Relaxed structures from a DFT study of HexSH adsorbed on TiN(111), with a full layer of O in the places of the next N

They can include metastable forms and reference structures, such as a clean host or a free molecule. Learned potentials proposed many of the starting structures, and made any amorphous part.

A slab (C6H14N57O38STi76), relaxed in r2SCAN+rVV10 with the first 76 atoms held:
192
Lattice="13.0203 0 0 -6.5102 11.2759 0 0 0 33" pbc="T T F"
O 1.713 0.198 5
O 6.853 0.791 5
O 11.992 1.385 5
O 4.112 1.978 5
O 9.251 2.572 5
O 1.371 3.165 5
O 6.51 3.759 5
O -1.371 4.352 5
O 3.769 4.946 5
O 8.909 5.539 5
O 1.028 6.133 5
O 6.168 6.726 5
O -1.713 7.319 5
O 3.426 7.913 5
O -4.454 8.506 5
O 0.685 9.1 5
O 5.825 9.693 5
O -2.056 10.287 5
O 3.084 10.88 5
Ti 3.426 0.396 5.95
Ti 8.566 0.989 5.95
Ti 0.685 1.583 5.95
Ti 5.825 2.176 5.95
Ti 10.964 2.769 5.95
Ti 3.084 3.363 5.95
Ti 8.223 3.957 5.95
Ti 0.343 4.55 5.95
Ti 5.482 5.143 5.95
Ti -2.398 5.737 5.95
Ti 2.741 6.33 5.95
Ti 7.881 6.924 5.95
Ti 0 7.517 5.95
Ti 5.14 8.111 5.95
Ti -2.741 8.704 5.95
Ti 2.398 9.298 5.95
Ti -5.482 9.891 5.95
Ti -0.343 10.485 5.95
Ti 4.797 11.078 5.95
N 0 0 7.17
N 5.14 0.594 7.17
N 10.279 1.187 7.17
N 2.398 1.78 7.17
N 7.538 2.374 7.17
N -0.343 2.967 7.17
N 4.797 3.561 7.17
N 9.937 4.154 7.17
N 2.056 4.748 7.17
N 7.195 5.341 7.17
N -0.685 5.935 7.17
N 4.454 6.528 7.17
N -3.426 7.122 7.17
N 1.713 7.715 7.17
N 6.853 8.309 7.17
N -1.028 8.902 7.17
N 4.112 9.495 7.17
N -3.769 10.089 7.17
N 1.371 10.682 7.17
Ti 1.713 0.198 8.389
Ti 6.853 0.791 8.389
Ti 11.992 1.385 8.389
Ti 4.112 1.978 8.389
Ti 9.251 2.572 8.389
Ti 1.371 3.165 8.389
Ti 6.51 3.759 8.389
Ti -1.371 4.352 8.389
Ti 3.769 4.946 8.389
Ti 8.909 5.539 8.389
Ti 1.028 6.133 8.389
Ti 6.168 6.726 8.389
Ti -1.713 7.319 8.389
Ti 3.426 7.913 8.389
Ti -4.454 8.506 8.389
Ti 0.685 9.1 8.389
Ti 5.825 9.693 8.389
Ti -2.056 10.287 8.389
Ti 3.084 10.88 8.389
N 3.419 0.396 9.612
N 8.557 0.985 9.599
N 0.686 1.582 9.609
N 5.827 2.176 9.604
N 10.97 2.767 9.612
N 3.078 3.359 9.614
N 8.225 3.955 9.605
N 0.345 4.542 9.611
N 5.48 5.141 9.605
N -2.4 5.738 9.604
N 2.744 6.339 9.6
N 7.88 6.927 9.606
N -0.003 7.515 9.607
N 5.14 8.107 9.604
N -2.734 8.697 9.599
N 2.402 9.294 9.607
N -5.482 9.897 9.614
N -0.342 10.488 9.607
N 4.803 11.083 9.611
Ti 0.01 0.023 10.848
Ti 5.127 0.6 10.809
Ti 10.253 1.183 10.795
Ti 2.375 1.775 10.848
Ti 7.544 2.372 10.814
Ti -0.325 2.943 10.847
Ti 4.795 3.552 10.817
Ti 9.944 4.155 10.812
Ti 2.064 4.771 10.799
Ti 7.196 5.341 10.793
Ti -0.685 5.92 10.807
Ti 4.455 6.523 10.816
Ti -3.429 7.124 10.818
Ti 1.704 7.711 10.819
Ti 6.847 8.315 10.818
Ti -1.026 8.91 10.818
Ti 4.126 9.5 10.808
Ti -3.751 10.065 10.799
Ti 1.379 10.674 10.816
N 4.127 1.977 12.046
N 9.244 2.561 12.044
N -1.377 4.362 12.043
N 3.768 4.954 12.049
N 8.908 5.535 12.049
N 1.036 6.136 12.05
N -4.444 8.503 12.049
N 5.821 9.678 12.046
N -2.054 10.274 12.05
N 3.074 10.882 12.047
N 1.703 0.21 12.084
N 6.849 0.791 12.053
N 12.008 1.384 12.077
N 1.366 3.147 12.085
N 6.508 3.76 12.05
N 6.171 6.724 12.052
N -1.712 7.314 12.055
N 3.43 7.914 12.055
N 0.687 9.098 12.056
Ti 3.447 0.37 13.228
Ti 10.939 2.759 13.222
Ti 3.096 3.385 13.231
Ti 0.357 4.572 13.234
Ti -5.464 9.867 13.231
Ti 4.776 11.073 13.22
Ti 8.579 0.988 13.32
Ti 5.813 2.166 13.328
Ti 8.221 3.96 13.276
Ti 5.494 5.143 13.291
Ti -2.385 5.724 13.321
Ti 2.743 6.316 13.321
Ti 7.88 6.915 13.285
Ti 0.004 7.518 13.286
Ti 5.146 8.126 13.324
Ti -2.747 8.71 13.323
Ti 2.396 9.291 13.292
Ti -0.336 10.474 13.287
Ti 0.691 1.582 13.859
O 5.155 0.594 14.223
O 10.276 1.184 14.227
O 7.537 2.371 14.222
O 4.814 3.56 14.219
O 9.929 4.159 14.207
O 2.057 4.748 14.223
O 7.198 5.337 14.228
O -0.695 5.938 14.225
O 4.457 6.529 14.223
O -3.424 7.117 14.224
O 1.716 7.71 14.227
O 6.848 8.295 14.223
O -1.033 8.899 14.228
O 4.108 9.484 14.224
O -3.769 10.087 14.23
O 1.375 10.684 14.227
O 2.482 1.783 14.263
O -0.391 3.019 14.256
O 6.48 11.211 14.264
H 11.649 0.682 16.419
S 0.833 1.648 16.528
H 10.417 2.935 16.466
H 9.222 5.17 16.486
H 1.527 0.498 16.586
H -2.228 5.934 16.601
H -1.055 3.725 16.675
C 12.28 1.023 17.242
C -1.9 3.293 17.226
C -3.06 5.547 17.201
H -4.023 7.482 17.363
H 12.544 0.164 17.856
C -3.672 6.678 18.014
C 11.595 2.109 18.058
C 10.462 4.389 18.055
H 10.735 1.645 18.553
H 9.625 3.965 18.624
H 8.495 6.325 18.598
H -2.945 7.103 18.71
H -1.842 4.764 18.796
H -0.753 2.448 18.853

A slab (C6H14N57O38STi76), relaxed in r2SCAN+rVV10 with the first 76 atoms held:
192
Lattice="13.0203 0 0 -6.5102 11.2759 0 0 0 33" pbc="T T F"
O 1.713 0.198 5
O 6.853 0.791 5
O 11.992 1.385 5
O 4.112 1.978 5
O 9.251 2.572 5
O 1.371 3.165 5
O 6.51 3.759 5
O -1.371 4.352 5
O 3.769 4.946 5
O 8.909 5.539 5
O 1.028 6.133 5
O 6.168 6.726 5
O -1.713 7.319 5
O 3.426 7.913 5
O -4.454 8.506 5
O 0.685 9.1 5
O 5.825 9.693 5
O -2.056 10.287 5
O 3.084 10.88 5
Ti 3.426 0.396 5.95
Ti 8.566 0.989 5.95
Ti 0.685 1.583 5.95
Ti 5.825 2.176 5.95
Ti 10.964 2.769 5.95
Ti 3.084 3.363 5.95
Ti 8.223 3.957 5.95
Ti 0.343 4.55 5.95
Ti 5.482 5.143 5.95
Ti -2.398 5.737 5.95
Ti 2.741 6.33 5.95
Ti 7.881 6.924 5.95
Ti 0 7.517 5.95
Ti 5.14 8.111 5.95
Ti -2.741 8.704 5.95
Ti 2.398 9.298 5.95
Ti -5.482 9.891 5.95
Ti -0.343 10.485 5.95
Ti 4.797 11.078 5.95
N 0 0 7.17
N 5.14 0.594 7.17
N 10.279 1.187 7.17
N 2.398 1.78 7.17
N 7.538 2.374 7.17
N -0.343 2.967 7.17
N 4.797 3.561 7.17
N 9.937 4.154 7.17
N 2.056 4.748 7.17
N 7.195 5.341 7.17
N -0.685 5.935 7.17
N 4.454 6.528 7.17
N -3.426 7.122 7.17
N 1.713 7.715 7.17
N 6.853 8.309 7.17
N -1.028 8.902 7.17
N 4.112 9.495 7.17
N -3.769 10.089 7.17
N 1.371 10.682 7.17
Ti 1.713 0.198 8.389
Ti 6.853 0.791 8.389
Ti 11.992 1.385 8.389
Ti 4.112 1.978 8.389
Ti 9.251 2.572 8.389
Ti 1.371 3.165 8.389
Ti 6.51 3.759 8.389
Ti -1.371 4.352 8.389
Ti 3.769 4.946 8.389
Ti 8.909 5.539 8.389
Ti 1.028 6.133 8.389
Ti 6.168 6.726 8.389
Ti -1.713 7.319 8.389
Ti 3.426 7.913 8.389
Ti -4.454 8.506 8.389
Ti 0.685 9.1 8.389
Ti 5.825 9.693 8.389
Ti -2.056 10.287 8.389
Ti 3.084 10.88 8.389
N 3.419 0.396 9.612
N 8.557 0.985 9.599
N 0.686 1.581 9.609
N 5.828 2.177 9.604
N 10.97 2.767 9.612
N 3.079 3.359 9.614
N 8.225 3.955 9.605
N 0.345 4.541 9.61
N 5.481 5.141 9.605
N -2.401 5.739 9.604
N 2.745 6.339 9.6
N 7.88 6.927 9.606
N -0.003 7.515 9.607
N 5.14 8.107 9.604
N -2.734 8.697 9.599
N 2.402 9.295 9.607
N -5.482 9.897 9.615
N -0.343 10.488 9.608
N 4.803 11.083 9.611
Ti 5.127 0.602 10.809
Ti 10.254 1.184 10.796
Ti 2.375 1.776 10.848
Ti 7.545 2.373 10.815
Ti -0.325 2.943 10.846
Ti 4.794 3.552 10.816
Ti 9.943 4.156 10.813
Ti 2.064 4.772 10.797
Ti 7.196 5.34 10.794
Ti -0.685 5.919 10.805
Ti 4.455 6.523 10.817
Ti -3.428 7.123 10.819
Ti 1.704 7.712 10.818
Ti 6.847 8.315 10.818
Ti -1.025 8.911 10.816
Ti 4.127 9.5 10.808
Ti -3.752 10.065 10.8
Ti 1.378 10.674 10.817
Ti 0.009 0.024 10.851
N 4.127 1.976 12.046
N 9.243 2.562 12.046
N -1.378 4.363 12.041
N 3.768 4.955 12.047
N 1.038 6.136 12.046
N 5.821 9.679 12.047
N 3.074 10.883 12.048
N 1.703 0.21 12.087
N 6.849 0.791 12.053
N 12.008 1.384 12.079
N 1.366 3.148 12.081
N 6.509 3.76 12.052
N 8.908 5.534 12.052
N 6.171 6.724 12.052
N -1.713 7.314 12.053
N 3.43 7.914 12.055
N -4.444 8.503 12.05
N 0.688 9.1 12.054
N -2.054 10.274 12.05
Ti 3.446 0.372 13.234
Ti 10.94 2.759 13.216
Ti 3.096 3.386 13.225
Ti 0.359 4.572 13.226
Ti -5.464 9.866 13.236
Ti 4.773 11.073 13.224
Ti 8.579 0.988 13.323
Ti 5.813 2.168 13.326
Ti 8.225 3.96 13.284
Ti 5.495 5.143 13.293
Ti -2.385 5.721 13.324
Ti 2.742 6.316 13.319
Ti 7.881 6.915 13.283
Ti 0.005 7.518 13.276
Ti 5.145 8.125 13.324
Ti -2.746 8.709 13.328
Ti 2.395 9.289 13.293
Ti -0.337 10.474 13.287
Ti 0.692 1.579 13.864
O 5.155 0.595 14.222
O 10.274 1.186 14.224
O 7.536 2.37 14.223
O 4.812 3.562 14.219
O 9.934 4.16 14.223
O 2.055 4.746 14.228
O 7.196 5.337 14.227
O -0.691 5.936 14.221
O 4.456 6.528 14.224
O -3.421 7.114 14.222
O 1.715 7.708 14.227
O 6.847 8.294 14.222
O -1.031 8.897 14.226
O 4.107 9.483 14.224
O -3.765 10.084 14.224
O 1.375 10.684 14.226
O 2.481 1.792 14.264
O -0.389 3.026 14.252
O 6.477 11.21 14.27
H 11.532 2.34 16.308
H -1.381 7.08 16.328
S 0.774 1.591 16.52
H 1.08 2.9 16.609
H -1.019 4.551 16.751
H 11.678 0.685 16.898
C -0.972 1.704 17.026
H -2.868 6.963 17.264
C -1.79 7.131 17.338
H -2.464 4.48 17.738
H -1.634 8.145 17.709
C -1.382 4.663 17.781
C -1.134 6.096 18.24
H -0.054 6.277 18.286
C -1.165 2.194 18.453
H 0.363 3.718 18.628
H 10.783 2.108 18.663
C -0.728 3.635 18.7
H -0.653 1.521 19.146
H -1.506 6.205 19.265
H -0.968 3.884 19.739

A slab (C6H14N57O38STi76), relaxed in r2SCAN+rVV10 with the first 76 atoms held:
192
Lattice="13.0203 0 0 -6.5102 11.2759 0 0 0 33" pbc="T T F"
O 1.713 0.198 5
O 6.853 0.791 5
O 11.992 1.385 5
O 4.112 1.978 5
O 9.251 2.572 5
O 1.371 3.165 5
O 6.51 3.759 5
O -1.371 4.352 5
O 3.769 4.946 5
O 8.909 5.539 5
O 1.028 6.133 5
O 6.168 6.726 5
O -1.713 7.319 5
O 3.426 7.913 5
O -4.454 8.506 5
O 0.685 9.1 5
O 5.825 9.693 5
O -2.056 10.287 5
O 3.084 10.88 5
Ti 3.426 0.396 5.95
Ti 8.566 0.989 5.95
Ti 0.685 1.583 5.95
Ti 5.825 2.176 5.95
Ti 10.964 2.769 5.95
Ti 3.084 3.363 5.95
Ti 8.223 3.957 5.95
Ti 0.343 4.55 5.95
Ti 5.482 5.143 5.95
Ti -2.398 5.737 5.95
Ti 2.741 6.33 5.95
Ti 7.881 6.924 5.95
Ti 0 7.517 5.95
Ti 5.14 8.111 5.95
Ti -2.741 8.704 5.95
Ti 2.398 9.298 5.95
Ti -5.482 9.891 5.95
Ti -0.343 10.485 5.95
Ti 4.797 11.078 5.95
N 0 0 7.17
N 5.14 0.594 7.17
N 10.279 1.187 7.17
N 2.398 1.78 7.17
N 7.538 2.374 7.17
N -0.343 2.967 7.17
N 4.797 3.561 7.17
N 9.937 4.154 7.17
N 2.056 4.748 7.17
N 7.195 5.341 7.17
N -0.685 5.935 7.17
N 4.454 6.528 7.17
N -3.426 7.122 7.17
N 1.713 7.715 7.17
N 6.853 8.309 7.17
N -1.028 8.902 7.17
N 4.112 9.495 7.17
N -3.769 10.089 7.17
N 1.371 10.682 7.17
Ti 1.713 0.198 8.389
Ti 6.853 0.791 8.389
Ti 11.992 1.385 8.389
Ti 4.112 1.978 8.389
Ti 9.251 2.572 8.389
Ti 1.371 3.165 8.389
Ti 6.51 3.759 8.389
Ti -1.371 4.352 8.389
Ti 3.769 4.946 8.389
Ti 8.909 5.539 8.389
Ti 1.028 6.133 8.389
Ti 6.168 6.726 8.389
Ti -1.713 7.319 8.389
Ti 3.426 7.913 8.389
Ti -4.454 8.506 8.389
Ti 0.685 9.1 8.389
Ti 5.825 9.693 8.389
Ti -2.056 10.287 8.389
Ti 3.084 10.88 8.389
N 3.419 0.396 9.612
N 8.557 0.985 9.599
N 0.686 1.582 9.61
N 5.828 2.176 9.604
N 10.97 2.767 9.612
N 3.078 3.359 9.614
N 8.225 3.956 9.605
N 0.344 4.542 9.611
N 5.48 5.141 9.605
N -2.4 5.738 9.604
N 2.743 6.339 9.6
N 7.88 6.927 9.606
N -0.003 7.514 9.607
N 5.14 8.108 9.604
N -2.734 8.697 9.599
N 2.402 9.295 9.607
N -5.482 9.898 9.614
N -0.342 10.488 9.607
N 4.803 11.084 9.611
Ti 0.009 0.024 10.85
Ti 5.128 0.6 10.807
Ti 10.253 1.185 10.798
Ti 2.375 1.776 10.847
Ti 7.545 2.373 10.814
Ti -0.325 2.943 10.848
Ti 4.795 3.552 10.815
Ti 9.943 4.156 10.813
Ti 2.062 4.771 10.799
Ti 7.196 5.341 10.793
Ti -0.685 5.919 10.808
Ti 4.454 6.523 10.816
Ti -3.429 7.123 10.818
Ti 1.704 7.711 10.819
Ti 6.847 8.316 10.817
Ti -1.025 8.911 10.816
Ti 4.126 9.501 10.809
Ti -3.751 10.065 10.798
Ti 1.379 10.674 10.816
N 4.128 1.977 12.044
N 9.243 2.562 12.045
N 6.507 3.76 12.049
N -1.378 4.363 12.044
N 3.768 4.954 12.048
N 8.908 5.535 12.05
N -4.444 8.503 12.049
N 5.821 9.68 12.047
N -2.053 10.273 12.048
N 3.075 10.883 12.049
N 1.704 0.209 12.083
N 6.85 0.791 12.053
N 12.008 1.385 12.08
N 1.364 3.146 12.087
N 1.036 6.135 12.05
N 6.17 6.724 12.052
N -1.712 7.314 12.054
N 3.43 7.914 12.055
N 0.687 9.098 12.055
Ti 3.448 0.368 13.227
Ti 10.938 2.761 13.22
Ti 3.095 3.385 13.229
Ti 0.357 4.573 13.236
Ti -5.464 9.868 13.232
Ti 4.776 11.074 13.225
Ti 8.578 0.989 13.321
Ti 5.813 2.166 13.327
Ti 8.223 3.958 13.274
Ti 5.493 5.143 13.292
Ti -2.386 5.723 13.326
Ti 2.741 6.317 13.32
Ti 7.88 6.916 13.283
Ti 0.004 7.518 13.285
Ti 5.146 8.126 13.322
Ti -2.746 8.708 13.321
Ti 2.397 9.292 13.293
Ti -0.336 10.473 13.286
Ti 0.693 1.584 13.857
O 5.155 0.594 14.221
O 10.273 1.188 14.227
O 7.535 2.371 14.222
O 4.813 3.561 14.217
O 9.928 4.162 14.22
O 2.058 4.747 14.224
O 7.193 5.337 14.221
O -0.695 5.939 14.226
O 4.456 6.528 14.222
O -3.422 7.117 14.222
O 1.716 7.71 14.227
O 6.848 8.295 14.223
O -1.032 8.899 14.227
O 4.108 9.484 14.225
O -3.766 10.086 14.227
O 1.375 10.685 14.226
O 2.489 1.781 14.256
O -0.398 3.023 14.263
O 6.482 11.213 14.267
H 11.463 1.613 16.318
H 8.453 5.309 16.372
S 0.802 1.733 16.479
H 1.429 0.568 16.722
H -2.068 5.666 16.727
H 10.154 3.372 16.816
H 8.825 6.913 16.996
H 12.111 0.183 17.113
C 12.158 1.27 17.086
C 8.86 5.848 17.23
C -2.744 5.386 17.543
H -0.502 3.854 17.72
C 10.361 3.88 17.766
H 8.195 5.664 18.077
C -1.313 3.44 18.332
C 11.866 1.923 18.43
H -2.375 5.905 18.435
H 9.568 3.568 18.457
H 10.94 1.483 18.819
H -0.363 1.661 19.138
H -1.189 3.88 19.326

A slab (C6H14N57O38STi76), relaxed in rev-vdW-DF2 with the first 76 atoms held:
192
Lattice="13.0385 0 0 -6.5193 11.2917 0 0 0 33.0462" pbc="T T F"
O 1.715 0.198 5.007
O 6.863 0.792 5.007
O 12.009 1.387 5.007
O 4.118 1.981 5.007
O 9.264 2.576 5.007
O 1.373 3.169 5.007
O 6.519 3.764 5.007
O -1.373 4.358 5.007
O 3.774 4.953 5.007
O 8.921 5.547 5.007
O 1.029 6.142 5.007
O 6.177 6.735 5.007
O -1.715 7.329 5.007
O 3.431 7.924 5.007
O -4.46 8.518 5.007
O 0.686 9.113 5.007
O 5.833 9.707 5.007
O -2.059 10.301 5.007
O 3.088 10.895 5.007
Ti 3.431 0.397 5.958
Ti 8.578 0.99 5.958
Ti 0.686 1.585 5.958
Ti 5.833 2.179 5.958
Ti 10.979 2.773 5.958
Ti 3.088 3.368 5.958
Ti 8.234 3.962 5.958
Ti 0.344 4.556 5.958
Ti 5.49 5.15 5.958
Ti -2.401 5.745 5.958
Ti 2.745 6.339 5.958
Ti 7.892 6.934 5.958
Ti 0 7.527 5.958
Ti 5.147 8.122 5.958
Ti -2.745 8.716 5.958
Ti 2.401 9.311 5.958
Ti -5.49 9.905 5.958
Ti -0.344 10.5 5.958
Ti 4.804 11.094 5.958
N 0 0 7.18
N 5.147 0.595 7.18
N 10.293 1.189 7.18
N 2.401 1.782 7.18
N 7.549 2.377 7.18
N -0.344 2.971 7.18
N 4.804 3.566 7.18
N 9.951 4.16 7.18
N 2.059 4.755 7.18
N 7.205 5.348 7.18
N -0.686 5.943 7.18
N 4.46 6.537 7.18
N -3.431 7.132 7.18
N 1.715 7.726 7.18
N 6.863 8.321 7.18
N -1.029 8.915 7.18
N 4.118 9.508 7.18
N -3.774 10.103 7.18
N 1.373 10.697 7.18
Ti 1.715 0.198 8.401
Ti 6.863 0.792 8.401
Ti 12.009 1.387 8.401
Ti 4.118 1.981 8.401
Ti 9.264 2.576 8.401
Ti 1.373 3.169 8.401
Ti 6.519 3.764 8.401
Ti -1.373 4.358 8.401
Ti 3.774 4.953 8.401
Ti 8.921 5.547 8.401
Ti 1.029 6.142 8.401
Ti 6.177 6.735 8.401
Ti -1.715 7.329 8.401
Ti 3.431 7.924 8.401
Ti -4.46 8.518 8.401
Ti 0.686 9.113 8.401
Ti 5.833 9.707 8.401
Ti -2.059 10.301 8.401
Ti 3.088 10.895 8.401
N 3.424 0.397 9.624
N 8.57 0.987 9.613
N 0.687 1.584 9.623
N 5.835 2.179 9.617
N 10.985 2.77 9.624
N 3.083 3.364 9.626
N 8.236 3.961 9.617
N 0.346 4.549 9.624
N 5.488 5.149 9.618
N -2.404 5.747 9.617
N 2.747 6.347 9.614
N 7.891 6.936 9.618
N -0.003 7.526 9.62
N 5.147 8.119 9.617
N -2.739 8.71 9.613
N 2.404 9.308 9.62
N -5.49 9.91 9.626
N -0.343 10.502 9.62
N 4.809 11.098 9.623
Ti 5.136 0.6 10.825
Ti 10.271 1.185 10.813
Ti 7.553 2.376 10.831
Ti 4.801 3.559 10.831
Ti 9.956 4.161 10.826
Ti 2.066 4.775 10.816
Ti 7.206 5.348 10.813
Ti -0.686 5.931 10.824
Ti 4.46 6.533 10.833
Ti -3.434 7.134 10.834
Ti 1.708 7.722 10.833
Ti 6.858 8.325 10.832
Ti -1.029 8.922 10.834
Ti 4.128 9.513 10.824
Ti -3.759 10.083 10.816
Ti 1.38 10.691 10.832
Ti 0.009 0.02 10.86
Ti 2.381 1.779 10.86
Ti -0.328 2.951 10.859
N 1.702 0.215 12.101
N 6.859 0.792 12.068
N 12.03 1.387 12.095
N 4.132 1.981 12.06
N 9.257 2.566 12.059
N 1.365 3.148 12.102
N 6.517 3.765 12.066
N -1.378 4.367 12.057
N 3.774 4.961 12.063
N 8.92 5.543 12.064
N 1.036 6.145 12.065
N 6.178 6.734 12.067
N -1.715 7.326 12.069
N 3.434 7.925 12.07
N -4.451 8.514 12.064
N 0.687 9.111 12.07
N 5.829 9.693 12.059
N -2.056 10.289 12.064
N 3.078 10.897 12.062
Ti 3.452 0.37 13.247
Ti 10.953 2.764 13.241
Ti -5.471 9.88 13.25
Ti 4.78 11.089 13.239
Ti 8.588 0.989 13.333
Ti 5.823 2.171 13.341
Ti 3.1 3.392 13.251
Ti 8.233 3.965 13.296
Ti 0.357 4.58 13.253
Ti 5.5 5.149 13.308
Ti -2.391 5.733 13.33
Ti 2.746 6.327 13.335
Ti 7.891 6.926 13.303
Ti 0.002 7.527 13.306
Ti 5.153 8.135 13.339
Ti -2.75 8.72 13.337
Ti 2.401 9.304 13.309
Ti -0.337 10.492 13.306
Ti 0.69 1.583 13.857
O 7.548 2.375 14.25
O 4.818 3.565 14.246
O 9.943 4.164 14.235
O 2.059 4.754 14.25
O 5.16 0.595 14.25
O 10.291 1.186 14.252
O 2.485 1.787 14.287
O -0.392 3.025 14.282
O 7.208 5.345 14.255
O -0.696 5.946 14.252
O 4.463 6.538 14.251
O -3.429 7.127 14.251
O 1.717 7.722 14.254
O 6.858 8.308 14.251
O -1.033 8.912 14.255
O 4.115 9.499 14.251
O -3.775 10.102 14.256
O 1.376 10.698 14.254
O 6.487 11.225 14.287
H 11.681 0.633 16.473
H 10.416 2.887 16.537
H 1.557 0.492 16.609
S 0.843 1.643 16.555
H 9.212 5.13 16.567
H -1.071 3.702 16.739
H -2.255 5.918 16.705
C 12.32 0.989 17.294
C 11.127 3.252 17.299
C -3.092 5.508 17.298
H -4.084 7.44 17.474
H 12.609 0.128 17.91
C 11.626 2.066 18.122
C 10.459 4.34 18.14
C -3.727 6.625 18.122
H 10.77 1.586 18.628
H 9.619 3.902 18.71
H 8.451 6.253 18.699
H -3.006 7.053 18.836
H -0.732 2.414 18.918
H -1.86 4.715 18.891

A slab (C6H14N57O38STi76), relaxed in vdW-DF2 with the first 76 atoms held:
192
Lattice="13.3432 0 0 -6.6716 11.5556 0 0 0 33.8184" pbc="T T F"
O 1.756 0.203 5.124
O 7.023 0.811 5.124
O 12.289 1.419 5.124
O 4.214 2.027 5.124
O 9.48 2.636 5.124
O 1.405 3.243 5.124
O 6.671 3.852 5.124
O -1.405 4.46 5.124
O 3.862 5.069 5.124
O 9.13 5.676 5.124
O 1.054 6.285 5.124
O 6.321 6.893 5.124
O -1.756 7.5 5.124
O 3.511 8.109 5.124
O -4.564 8.717 5.124
O 0.702 9.326 5.124
O 5.97 9.933 5.124
O -2.107 10.542 5.124
O 3.16 11.15 5.124
Ti 3.511 0.406 6.098
Ti 8.778 1.014 6.098
Ti 0.702 1.622 6.098
Ti 5.97 2.23 6.098
Ti 11.236 2.838 6.098
Ti 3.16 3.446 6.098
Ti 8.427 4.055 6.098
Ti 0.351 4.663 6.098
Ti 5.618 5.271 6.098
Ti -2.457 5.879 6.098
Ti 2.809 6.487 6.098
Ti 8.076 7.096 6.098
Ti 0 7.703 6.098
Ti 5.267 8.312 6.098
Ti -2.809 8.92 6.098
Ti 2.458 9.529 6.098
Ti -5.618 10.136 6.098
Ti -0.352 10.745 6.098
Ti 4.916 11.353 6.098
N 0 0 7.348
N 5.268 0.609 7.348
N 10.534 1.216 7.348
N 2.458 1.824 7.348
N 7.725 2.433 7.348
N -0.352 3.041 7.348
N 4.916 3.649 7.348
N 10.183 4.257 7.348
N 2.107 4.866 7.348
N 7.373 5.473 7.348
N -0.702 6.082 7.348
N 4.564 6.69 7.348
N -3.511 7.299 7.348
N 1.756 7.906 7.348
N 7.023 8.515 7.348
N -1.054 9.123 7.348
N 4.214 9.73 7.348
N -3.862 10.339 7.348
N 1.405 10.947 7.348
Ti 1.756 0.203 8.597
Ti 7.023 0.811 8.597
Ti 12.289 1.419 8.597
Ti 4.214 2.027 8.597
Ti 9.48 2.636 8.597
Ti 1.405 3.243 8.597
Ti 6.671 3.852 8.597
Ti -1.405 4.46 8.597
Ti 3.862 5.069 8.597
Ti 9.13 5.676 8.597
Ti 1.054 6.285 8.597
Ti 6.321 6.893 8.597
Ti -1.756 7.5 8.597
Ti 3.511 8.109 8.597
Ti -4.564 8.717 8.597
Ti 0.702 9.326 8.597
Ti 5.97 9.933 8.597
Ti -2.107 10.542 8.597
Ti 3.16 11.15 8.597
N 3.502 0.409 9.849
N 8.758 1.01 9.835
N 0.702 1.622 9.845
N 5.967 2.231 9.844
N 11.244 2.839 9.848
N 8.432 4.05 9.849
N 0.354 4.653 9.847
N -2.457 5.877 9.844
N 2.816 6.506 9.837
N 8.076 7.104 9.85
N 5.267 8.313 9.844
N -2.797 8.905 9.835
N 2.467 9.531 9.85
N -5.622 10.143 9.85
N 4.924 11.36 9.847
N 3.157 3.44 9.852
N 5.611 5.267 9.851
N -0.002 7.696 9.85
N -0.358 10.752 9.852
Ti 10.484 1.216 11.047
Ti 7.375 5.476 11.041
Ti -3.835 10.298 11.05
Ti 5.229 0.628 11.087
Ti 7.708 2.428 11.09
Ti 4.902 3.634 11.104
Ti 10.198 4.255 11.095
Ti 2.129 4.911 11.053
Ti -0.696 6.044 11.08
Ti 4.571 6.707 11.091
Ti -3.501 7.288 11.09
Ti 1.746 7.92 11.088
Ti 7.013 8.534 11.097
Ti -1.043 9.126 11.086
Ti 4.247 9.755 11.085
Ti 1.401 10.936 11.085
Ti 0.022 0.052 11.153
Ti 2.401 1.816 11.154
Ti -0.316 2.998 11.154
N 1.793 0.15 12.303
N 12.227 1.412 12.3
N 9.477 2.617 12.344
N 1.431 3.301 12.305
N 6.668 3.856 12.347
N -1.407 4.467 12.347
N 9.125 5.672 12.343
N 1.068 6.283 12.349
N 6.325 6.892 12.349
N -1.75 7.49 12.347
N 3.519 8.12 12.35
N -4.549 8.723 12.347
N -2.117 10.528 12.349
N 3.152 11.163 12.346
N 7.007 0.812 12.351
N 4.221 2.026 12.356
N 3.851 5.079 12.351
N 0.703 9.325 12.354
N 5.967 9.925 12.351
Ti 3.471 0.408 13.535
Ti 11.266 2.809 13.524
Ti 3.118 3.424 13.536
Ti 0.366 4.627 13.537
Ti -5.612 10.173 13.528
Ti 4.94 11.387 13.522
Ti 8.434 4.066 13.6
Ti 5.626 5.253 13.618
Ti 8.059 7.088 13.608
Ti -0.004 7.698 13.611
Ti 2.46 9.516 13.618
Ti -0.337 10.742 13.608
Ti 8.835 1.02 13.696
Ti 5.936 2.206 13.729
Ti -2.424 5.851 13.69
Ti 2.792 6.43 13.705
Ti 5.273 8.35 13.718
Ti -2.842 8.957 13.722
O 10.178 4.264 14.545
O 5.273 0.609 14.566
O 10.538 1.219 14.596
O 7.718 2.424 14.562
O 4.931 3.646 14.559
O 2.106 4.862 14.587
O 7.377 5.473 14.562
O -0.711 6.083 14.564
O 4.564 6.702 14.561
O -3.501 7.298 14.556
O 1.766 7.898 14.56
O 7.016 8.504 14.559
O -1.071 9.117 14.561
O 4.215 9.727 14.566
O -3.866 10.335 14.59
O 1.411 10.96 14.562
O 2.458 1.82 14.738
O -0.359 3.045 14.721
O 6.67 11.552 14.718
Ti 0.694 1.622 15.211
H 9.385 5.498 16.725
H 10.502 3.22 16.857
H 11.531 0.84 16.981
H -2.434 6.194 17.242
H -1.36 3.876 17.533
C 9.946 5.816 17.607
H -4.323 7.788 17.616
S 0.418 1.575 17.758
C 10.993 3.479 17.8
H 0.953 0.341 17.904
C 11.926 1.076 17.969
C 9.179 6.954 18.305
C 10.188 4.589 18.509
H 11.965 0.171 18.572
H 8.198 6.613 18.648
C 11.145 2.204 18.652
H 9.22 4.182 18.83
H 10.15 1.795 18.865
H -3.615 7.33 19.174
H -2.628 4.897 19.422
H 11.603 2.437 19.62
